Relaxed structures: I-4 Hg2GeSe4(001) on F-43m SiGe(110)

2 cells of Hg2GeSe4(001) on 3 of SiGe(110), with [100] along [001]; the film is strained by +2.4% and −3.4% in the plane and +1.1% along its normal. The learned potential PET-MAD placed the film on the substrate, for up to three pairs of terminations. DFT then relaxed up to 6 Å on each side of the interface, with the rest of the substrate held and the rest of the film rigid, and the same atoms of each slab alone.

The interface (44 Ge, 6 H, 16 Hg, 32 Se and 36 Si atoms), relaxed in r2SCAN+rVV10:
134
Lattice="0 5.5305 0 -11.7319 0 0 0 0 60.48" pbc="T T F"
H -11.718 0.519 7.532
H -7.808 0.519 7.532
H -3.897 0.519 7.532
H -9.77 3.64 7.502
H -5.859 3.64 7.502
H -1.949 3.64 7.502
Si -11.725 1.399 8.739
Si -7.814 1.399 8.739
Si -3.903 1.399 8.739
Ge -9.769 2.748 8.754
Ge -5.858 2.748 8.754
Ge -1.948 2.748 8.754
Ge -11.725 0.002 10.674
Ge -7.814 0.002 10.674
Ge -3.903 0.002 10.674
Si -9.771 4.153 10.673
Si -5.86 4.153 10.673
Si -1.95 4.153 10.673
Si -11.729 1.384 12.627
Si -7.819 1.384 12.627
Si -3.908 1.384 12.627
Ge -9.773 2.767 12.629
Ge -5.862 2.767 12.629
Ge -1.952 2.767 12.629
Ge -7.821 0 14.583
Ge -3.911 0 14.583
Ge 0 0 14.583
Si -9.777 4.148 14.583
Si -5.866 4.148 14.583
Si -1.955 4.148 14.583
Si -7.821 1.383 16.538
Si -3.911 1.383 16.538
Si 0 1.383 16.538
Ge -9.777 2.765 16.538
Ge -5.866 2.765 16.538
Ge -1.955 2.765 16.538
Ge -7.821 0 18.493
Ge -3.911 0 18.493
Ge 0 0 18.493
Si -9.777 4.148 18.493
Si -5.866 4.148 18.493
Si -1.955 4.148 18.493
Si -7.821 1.383 20.449
Si -3.911 1.383 20.449
Si 0 1.383 20.449
Ge -9.777 2.765 20.449
Ge -5.866 2.765 20.449
Ge -1.955 2.765 20.449
Ge -7.821 0 22.404
Ge -3.911 0 22.404
Ge 0 0 22.404
Si -9.777 4.148 22.404
Si -5.866 4.148 22.404
Si -1.955 4.148 22.404
Si -7.821 1.383 24.359
Si -3.911 1.383 24.359
Si 0 1.383 24.359
Ge -9.777 2.765 24.359
Ge -5.866 2.765 24.359
Ge -1.955 2.765 24.359
Ge -3.931 5.487 26.249
Si -5.896 4.138 26.317
Si -1.935 4.176 26.251
Ge -11.706 0.014 26.357
Ge -7.837 0.022 26.373
Si -9.777 4.129 26.374
Ge -1.986 2.737 28.109
Si -3.904 1.325 28.16
Ge -5.814 2.753 28.267
Si -7.811 1.426 28.37
Si -0.041 1.387 28.361
Ge -9.8 2.775 28.403
Si -2.11 4.032 30.058
Ge -3.848 0.111 30.193
Si -5.707 4.179 30.188
Ge -7.718 5.441 30.26
Ge -0.16 5.369 30.262
Si -9.795 4.227 30.374
Hg -2.933 2.155 31.483
Se -5.643 3.174 32.185
Se -9.937 3.149 32.411
Se -7.445 0.762 32.532
Se -0.782 0.55 32.571
Ge -2.463 4.316 33.451
Ge -8.379 4.459 33.695
Hg -5.426 1.624 34.648
Hg -11.265 1.622 34.773
Se -3.453 0.271 35.346
Se -7.29 3.155 35.471
Se -1.349 3.226 35.477
Se -9.333 0.214 35.566
Hg -11.233 4.422 36.937
Hg -5.268 4.498 36.852
Se -6.841 0.654 38.244
Se -0.975 0.654 38.244
Se -9.703 2.725 38.252
Se -3.837 2.725 38.252
Hg -8.269 4.46 39.713
Hg -2.403 4.46 39.713
Ge -11.208 1.691 39.768
Ge -5.342 1.691 39.768
Se -10.061 0.224 41.251
Se -4.195 0.224 41.251
Se -6.488 3.152 41.255
Se -0.622 3.152 41.255
Hg -8.272 1.685 42.599
Hg -2.406 1.685 42.599
Se -9.774 3.42 43.974
Se -3.908 3.42 43.974
Se -6.77 5.49 43.981
Se -0.904 5.49 43.981
Hg -11.202 1.694 45.442
Hg -5.336 1.694 45.442
Ge -8.275 4.456 45.498
Ge -2.409 4.456 45.498
Se -9.421 0.387 46.985
Se -3.555 0.387 46.985
Se -7.128 2.989 46.981
Se -1.262 2.989 46.981
Hg -11.205 4.45 48.329
Hg -5.339 4.45 48.329
Se -1.034 0.581 49.693
Se -6.778 0.733 49.693
Se -9.763 2.647 49.702
Se -3.777 2.8 49.696
Hg -8.265 4.456 50.872
Ge -11.376 1.692 51.232
Ge -5.167 1.682 51.23
Hg -2.403 4.46 51.423
Se -10.155 0.094 52.666
Se -6.383 3.277 52.667
Se -4.119 0.368 52.794
Se -0.699 3.004 52.791
Hg -8.268 1.683 52.899

The strained slab of I-4 Hg2GeSe4(001) alone (8 Ge, 16 Hg and 32 Se atoms), relaxed in r2SCAN+rVV10:
56
Lattice="0 5.5305 0 -11.7319 0 0 0 0 33.6" pbc="T T F"
Hg -2.39 1.667 6.508
Se -6.866 0.023 6.602
Se -9.668 3.303 6.604
Se -4.031 3.489 6.803
Se -0.757 5.369 6.804
Ge -8.263 4.428 8.088
Hg -5.639 1.472 8.307
Hg -10.874 1.847 8.317
Ge -2.395 4.428 8.329
Se -3.552 0.408 9.741
Se -1.246 2.911 9.74
Se -7.175 3.035 9.749
Se -9.348 0.279 9.759
Hg -11.188 4.43 11.067
Hg -5.338 4.403 11.067
Se -6.832 0.623 12.437
Se -0.966 0.623 12.437
Se -9.694 2.693 12.444
Se -3.828 2.693 12.444
Hg -8.26 4.428 13.905
Hg -2.394 4.428 13.905
Ge -11.2 1.659 13.961
Ge -5.334 1.659 13.961
Se -10.052 0.192 15.444
Se -4.186 0.192 15.444
Se -6.48 3.121 15.448
Se -0.614 3.121 15.448
Hg -8.263 1.653 16.792
Hg -2.397 1.653 16.792
Se -9.765 3.388 18.166
Se -3.899 3.388 18.166
Se -6.761 5.459 18.174
Se -0.895 5.459 18.174
Hg -11.193 1.663 19.635
Hg -5.327 1.663 19.635
Ge -8.267 4.424 19.69
Ge -2.401 4.424 19.69
Se -9.413 0.355 21.177
Se -3.547 0.355 21.177
Se -7.119 2.958 21.173
Se -1.253 2.958 21.173
Hg -11.196 4.418 22.522
Hg -5.33 4.418 22.522
Se -1.026 0.55 23.885
Se -6.769 0.702 23.885
Se -9.754 2.615 23.895
Se -3.768 2.768 23.888
Hg -8.256 4.425 25.064
Ge -5.159 1.65 25.423
Ge -11.368 1.66 25.425
Hg -2.395 4.428 25.616
Se -10.146 0.062 26.859
Se -6.375 3.245 26.86
Se -4.11 0.336 26.987
Se -0.69 2.973 26.983
Hg -8.259 1.652 27.092
